Relaxed structures from a DFT study of CH3O adsorbed on Al-terminated RuAl(100)

They can include metastable forms and reference structures, such as a clean host or a free molecule. Learned potentials proposed many of the starting structures, and made any amorphous part.

A slab (Al48CH3ORu36), relaxed in rev-vdW-DF2 with the first 48 atoms held:
89
Lattice="10.7907 0 0 -4.1503 9.9606 0 0 0 25" pbc="T T F"
Al 0 0 6
Al 4.15 0.83 6
Al 8.3 1.66 6
Al 1.66 2.49 6
Al 5.81 3.32 6
Al -0.83 4.15 6
Al 3.32 4.98 6
Al 7.471 5.81 6
Al 0.83 6.64 6
Al 4.98 7.471 6
Al -1.66 8.3 6
Al 2.49 9.131 6
Ru 2.075 0.415 7.496
Ru 6.225 1.245 7.496
Ru -0.415 2.075 7.496
Ru 3.735 2.905 7.496
Ru 7.886 3.735 7.496
Ru 1.245 4.565 7.496
Ru 5.395 5.395 7.496
Ru -1.245 6.225 7.496
Ru 2.905 7.056 7.496
Ru 7.055 7.886 7.496
Ru 0.415 8.716 7.496
Ru 4.565 9.546 7.496
Al 0 0 8.993
Al 4.15 0.83 8.993
Al 8.3 1.66 8.993
Al 1.66 2.49 8.993
Al 5.81 3.32 8.993
Al -0.83 4.15 8.993
Al 3.32 4.98 8.993
Al 7.471 5.81 8.993
Al 0.83 6.64 8.993
Al 4.98 7.471 8.993
Al -1.66 8.3 8.993
Al 2.49 9.131 8.993
Ru 2.075 0.415 10.489
Ru 6.225 1.245 10.489
Ru -0.415 2.075 10.489
Ru 3.735 2.905 10.489
Ru 7.886 3.735 10.489
Ru 1.245 4.565 10.489
Ru 5.395 5.395 10.489
Ru -1.245 6.225 10.489
Ru 2.905 7.056 10.489
Ru 7.055 7.886 10.489
Ru 0.415 8.716 10.489
Ru 4.565 9.546 10.489
Al 4.139 0.84 11.985
Al 8.272 1.668 11.961
Al 1.686 2.474 11.976
Al 5.809 3.32 11.991
Al -0.855 4.168 11.976
Al 3.348 4.972 11.963
Al 7.484 5.803 11.985
Al 0.812 6.663 11.963
Al 4.987 7.467 11.963
Al -1.66 8.299 11.991
Al 2.485 9.135 11.963
Al -4.132 9.937 11.961
Ru -0.422 2.065 13.418
Ru 1.253 4.577 13.42
Ru 6.219 1.246 13.53
Ru 5.401 5.395 13.528
Ru 2.91 7.063 13.512
Ru 7.059 7.88 13.53
Ru 0.413 8.721 13.528
Ru 4.562 9.54 13.517
Ru 2.065 0.443 13.595
Ru 3.699 2.904 13.604
Ru 7.916 3.737 13.595
Ru -1.232 6.192 13.604
Al 10.77 0.021 14.774
Al 4.156 0.824 14.827
Al 8.328 1.649 14.774
Al 5.81 3.321 14.799
Al 3.296 4.997 14.778
Al 7.463 5.813 14.827
Al 0.855 6.625 14.778
Al 4.987 7.467 14.792
Al -1.659 8.3 14.799
Al 2.485 9.135 14.792
Al 1.538 2.557 14.911
Al -0.72 4.064 14.911
O 0.397 3.294 16.342
H 1.475 4.851 17.253
C 0.849 3.97 17.516
H 1.451 3.287 18.135
H -0.013 4.319 18.105

A slab (Al48CH3ORu36), relaxed in rev-vdW-DF2 with the first 48 atoms held:
89
Lattice="10.7907 0 0 -4.1503 9.9606 0 0 0 25" pbc="T T F"
Al 0 0 6
Al 4.15 0.83 6
Al 8.3 1.66 6
Al 1.66 2.49 6
Al 5.81 3.32 6
Al -0.83 4.15 6
Al 3.32 4.98 6
Al 7.471 5.81 6
Al 0.83 6.64 6
Al 4.98 7.471 6
Al -1.66 8.3 6
Al 2.49 9.131 6
Ru 2.075 0.415 7.496
Ru 6.225 1.245 7.496
Ru -0.415 2.075 7.496
Ru 3.735 2.905 7.496
Ru 7.886 3.735 7.496
Ru 1.245 4.565 7.496
Ru 5.395 5.395 7.496
Ru -1.245 6.225 7.496
Ru 2.905 7.056 7.496
Ru 7.055 7.886 7.496
Ru 0.415 8.716 7.496
Ru 4.565 9.546 7.496
Al 0 0 8.993
Al 4.15 0.83 8.993
Al 8.3 1.66 8.993
Al 1.66 2.49 8.993
Al 5.81 3.32 8.993
Al -0.83 4.15 8.993
Al 3.32 4.98 8.993
Al 7.471 5.81 8.993
Al 0.83 6.64 8.993
Al 4.98 7.471 8.993
Al -1.66 8.3 8.993
Al 2.49 9.131 8.993
Ru 2.075 0.415 10.489
Ru 6.225 1.245 10.489
Ru -0.415 2.075 10.489
Ru 3.735 2.905 10.489
Ru 7.886 3.735 10.489
Ru 1.245 4.565 10.489
Ru 5.395 5.395 10.489
Ru -1.245 6.225 10.489
Ru 2.905 7.056 10.489
Ru 7.055 7.886 10.489
Ru 0.415 8.716 10.489
Ru 4.565 9.546 10.489
Al 0 0 11.973
Al 4.157 0.834 11.972
Al 8.302 1.66 11.987
Al 1.652 2.487 11.975
Al 5.808 3.321 11.972
Al -0.83 4.146 11.971
Al 3.321 4.979 11.969
Al 7.469 5.804 11.972
Al 0.831 6.641 11.966
Al 4.981 7.478 11.974
Al -1.661 8.301 11.967
Al 2.493 9.132 11.97
Ru 2.083 0.414 13.527
Ru 6.244 1.249 13.53
Ru -0.438 2.07 13.543
Ru 3.729 2.906 13.534
Ru 7.89 3.718 13.528
Ru 1.244 4.567 13.526
Ru 5.392 5.4 13.534
Ru -1.243 6.227 13.522
Ru 2.904 7.056 13.528
Ru 7.06 7.879 13.531
Ru 0.416 8.714 13.526
Ru 4.563 9.566 13.537
Al 0.001 0 14.791
Al 4.173 0.835 14.788
Al 1.635 2.484 14.79
Al 5.819 3.316 14.79
Al -0.834 4.151 14.796
Al 3.318 4.981 14.798
Al 7.477 5.785 14.789
Al 0.83 6.64 14.795
Al 4.977 7.493 14.79
Al -1.659 8.3 14.795
Al 2.494 9.138 14.791
Al 8.28 1.657 15.025
O 8.189 1.728 16.787
H 9.305 3.441 17.25
C 9.053 2.416 17.635
H -0.77 1.89 17.775
H 8.591 2.558 18.628

A slab (Al48CH3ORu36), relaxed in rev-vdW-DF2 with the first 48 atoms held:
89
Lattice="10.7907 0 0 -4.1503 9.9606 0 0 0 25" pbc="T T F"
Al 0 0 6
Al 4.15 0.83 6
Al 8.3 1.66 6
Al 1.66 2.49 6
Al 5.81 3.32 6
Al -0.83 4.15 6
Al 3.32 4.98 6
Al 7.471 5.81 6
Al 0.83 6.64 6
Al 4.98 7.471 6
Al -1.66 8.3 6
Al 2.49 9.131 6
Ru 2.075 0.415 7.496
Ru 6.225 1.245 7.496
Ru -0.415 2.075 7.496
Ru 3.735 2.905 7.496
Ru 7.886 3.735 7.496
Ru 1.245 4.565 7.496
Ru 5.395 5.395 7.496
Ru -1.245 6.225 7.496
Ru 2.905 7.056 7.496
Ru 7.055 7.886 7.496
Ru 0.415 8.716 7.496
Ru 4.565 9.546 7.496
Al 0 0 8.993
Al 4.15 0.83 8.993
Al 8.3 1.66 8.993
Al 1.66 2.49 8.993
Al 5.81 3.32 8.993
Al -0.83 4.15 8.993
Al 3.32 4.98 8.993
Al 7.471 5.81 8.993
Al 0.83 6.64 8.993
Al 4.98 7.471 8.993
Al -1.66 8.3 8.993
Al 2.49 9.131 8.993
Ru 2.075 0.415 10.489
Ru 6.225 1.245 10.489
Ru -0.415 2.075 10.489
Ru 3.735 2.905 10.489
Ru 7.886 3.735 10.489
Ru 1.245 4.565 10.489
Ru 5.395 5.395 10.489
Ru -1.245 6.225 10.489
Ru 2.905 7.056 10.489
Ru 7.055 7.886 10.489
Ru 0.415 8.716 10.489
Ru 4.565 9.546 10.489
Al -0.007 0.019 11.979
Al 4.157 0.812 11.977
Al 8.307 1.668 11.985
Al 1.658 2.466 11.962
Al 5.83 3.321 11.977
Al -0.843 4.129 11.973
Al 3.341 4.991 11.962
Al 7.448 5.8 11.96
Al 0.845 6.661 11.973
Al 4.96 7.47 11.979
Al -1.66 8.325 11.96
Al 2.486 9.121 11.985
Ru 1.258 4.557 13.427
Ru -1.257 6.233 13.424
Ru 2.075 0.415 13.531
Ru 6.23 1.242 13.539
Ru 3.75 2.895 13.513
Ru 5.396 5.395 13.531
Ru 7.041 7.895 13.519
Ru 4.561 9.549 13.541
Ru -0.413 2.116 13.593
Ru 7.918 3.75 13.583
Ru 2.868 7.038 13.593
Ru 0.414 8.68 13.583
Al 0.003 0.014 14.797
Al 4.148 0.816 14.795
Al 8.301 1.663 14.82
Al 1.681 2.516 14.781
Al 5.822 3.328 14.795
Al 3.304 4.951 14.781
Al 7.491 5.834 14.777
Al 4.968 7.462 14.797
Al -1.674 8.272 14.777
Al 2.487 9.129 14.82
Al -0.763 4.272 14.912
Al 0.744 6.532 14.913
O -0.028 5.412 16.344
H 1.557 4.381 17.258
C 0.647 4.962 17.52
H -0.021 4.318 18.113
H 0.947 5.825 18.134

A slab (Al48CH3ORu36), relaxed in rev-vdW-DF2 with the first 48 atoms held:
89
Lattice="10.7907 0 0 -4.1503 9.9606 0 0 0 25" pbc="T T F"
Al 0 0 6
Al 4.15 0.83 6
Al 8.3 1.66 6
Al 1.66 2.49 6
Al 5.81 3.32 6
Al -0.83 4.15 6
Al 3.32 4.98 6
Al 7.471 5.81 6
Al 0.83 6.64 6
Al 4.98 7.471 6
Al -1.66 8.3 6
Al 2.49 9.131 6
Ru 2.075 0.415 7.496
Ru 6.225 1.245 7.496
Ru -0.415 2.075 7.496
Ru 3.735 2.905 7.496
Ru 7.886 3.735 7.496
Ru 1.245 4.565 7.496
Ru 5.395 5.395 7.496
Ru -1.245 6.225 7.496
Ru 2.905 7.056 7.496
Ru 7.055 7.886 7.496
Ru 0.415 8.716 7.496
Ru 4.565 9.546 7.496
Al 0 0 8.993
Al 4.15 0.83 8.993
Al 8.3 1.66 8.993
Al 1.66 2.49 8.993
Al 5.81 3.32 8.993
Al -0.83 4.15 8.993
Al 3.32 4.98 8.993
Al 7.471 5.81 8.993
Al 0.83 6.64 8.993
Al 4.98 7.471 8.993
Al -1.66 8.3 8.993
Al 2.49 9.131 8.993
Ru 2.075 0.415 10.489
Ru 6.225 1.245 10.489
Ru -0.415 2.075 10.489
Ru 3.735 2.905 10.489
Ru 7.886 3.735 10.489
Ru 1.245 4.565 10.489
Ru 5.395 5.395 10.489
Ru -1.245 6.225 10.489
Ru 2.905 7.056 10.489
Ru 7.055 7.886 10.489
Ru 0.415 8.716 10.489
Ru 4.565 9.546 10.489
Al 10.787 -0.001 11.972
Al 4.148 0.828 11.971
Al 8.3 1.659 11.968
Al 1.66 2.485 11.973
Al 5.81 3.32 11.966
Al -0.83 4.159 11.973
Al 3.318 4.98 11.968
Al 7.472 5.815 11.972
Al 0.833 6.637 11.972
Al 4.989 7.474 11.974
Al -1.661 8.3 11.987
Al 2.485 9.127 11.972
Ru 2.073 0.396 13.528
Ru 6.223 1.246 13.527
Ru -0.42 2.082 13.527
Ru 3.736 2.905 13.528
Ru 7.883 3.735 13.525
Ru 1.248 4.559 13.535
Ru 5.395 5.393 13.523
Ru -1.246 6.246 13.536
Ru 2.914 7.054 13.533
Ru 7.078 7.894 13.543
Ru 0.397 8.707 13.53
Ru 4.559 9.547 13.532
Al -0.001 0.006 14.8
Al 4.141 0.818 14.787
Al 8.299 1.661 14.796
Al 1.662 2.464 14.79
Al 5.81 3.32 14.794
Al -0.836 4.172 14.79
Al 3.322 4.979 14.798
Al 7.473 5.816 14.788
Al 0.83 6.643 14.794
Al 5.006 7.475 14.79
Al 2.468 9.126 14.789
Al -1.639 8.306 15.024
O -1.582 8.41 16.786
H -3.275 9.553 17.253
C -2.647 8.702 17.634
H 7.454 7.841 17.765
H -2.279 9.004 18.63

A slab (Al48CH3ORu36), relaxed in rev-vdW-DF2 with the first 48 atoms held:
89
Lattice="10.7907 0 0 -4.1503 9.9606 0 0 0 25" pbc="T T F"
Al 0 0 6
Al 4.15 0.83 6
Al 8.3 1.66 6
Al 1.66 2.49 6
Al 5.81 3.32 6
Al -0.83 4.15 6
Al 3.32 4.98 6
Al 7.471 5.81 6
Al 0.83 6.64 6
Al 4.98 7.471 6
Al -1.66 8.3 6
Al 2.49 9.131 6
Ru 2.075 0.415 7.496
Ru 6.225 1.245 7.496
Ru -0.415 2.075 7.496
Ru 3.735 2.905 7.496
Ru 7.886 3.735 7.496
Ru 1.245 4.565 7.496
Ru 5.395 5.395 7.496
Ru -1.245 6.225 7.496
Ru 2.905 7.056 7.496
Ru 7.055 7.886 7.496
Ru 0.415 8.716 7.496
Ru 4.565 9.546 7.496
Al 0 0 8.993
Al 4.15 0.83 8.993
Al 8.3 1.66 8.993
Al 1.66 2.49 8.993
Al 5.81 3.32 8.993
Al -0.83 4.15 8.993
Al 3.32 4.98 8.993
Al 7.471 5.81 8.993
Al 0.83 6.64 8.993
Al 4.98 7.471 8.993
Al -1.66 8.3 8.993
Al 2.49 9.131 8.993
Ru 2.075 0.415 10.489
Ru 6.225 1.245 10.489
Ru -0.415 2.075 10.489
Ru 3.735 2.905 10.489
Ru 7.886 3.735 10.489
Ru 1.245 4.565 10.489
Ru 5.395 5.395 10.489
Ru -1.245 6.225 10.489
Ru 2.905 7.056 10.489
Ru 7.055 7.886 10.489
Ru 0.415 8.716 10.489
Ru 4.565 9.546 10.489
Al 0.02 0 11.979
Al 4.135 0.81 11.973
Al 8.323 1.67 11.96
Al 1.639 2.479 11.962
Al 5.823 3.342 11.973
Al -0.849 4.15 11.977
Al 3.322 5.004 11.962
Al 7.464 5.803 11.985
Al 0.823 6.658 11.977
Al 4.988 7.452 11.979
Al -1.656 8.31 11.985
Al 2.49 9.106 11.96
Ru 6.237 1.237 13.424
Ru 3.723 2.913 13.427
Ru -0.415 2.075 13.531
Ru 1.23 4.575 13.514
Ru -1.25 6.229 13.539
Ru 2.905 7.056 13.531
Ru 7.06 7.883 13.541
Ru 4.58 9.536 13.519
Ru 2.112 0.432 13.593
Ru 7.853 3.721 13.583
Ru 5.394 5.355 13.593
Ru 0.416 8.752 13.583
Al 0.012 0.008 14.797
Al 8.28 1.636 14.777
Al 1.676 2.519 14.781
Al -0.842 4.143 14.795
Al 3.3 4.955 14.781
Al 7.47 5.807 14.82
Al 0.832 6.655 14.795
Al 4.977 7.456 14.797
Al -1.657 8.302 14.82
Al 2.504 9.159 14.777
Al 4.237 0.939 14.913
Al 5.743 3.199 14.913
O 5.005 2.058 16.345
H 3.428 3.109 17.251
C 4.325 2.51 17.517
H 4.004 1.648 18.121
H 4.998 3.138 18.122
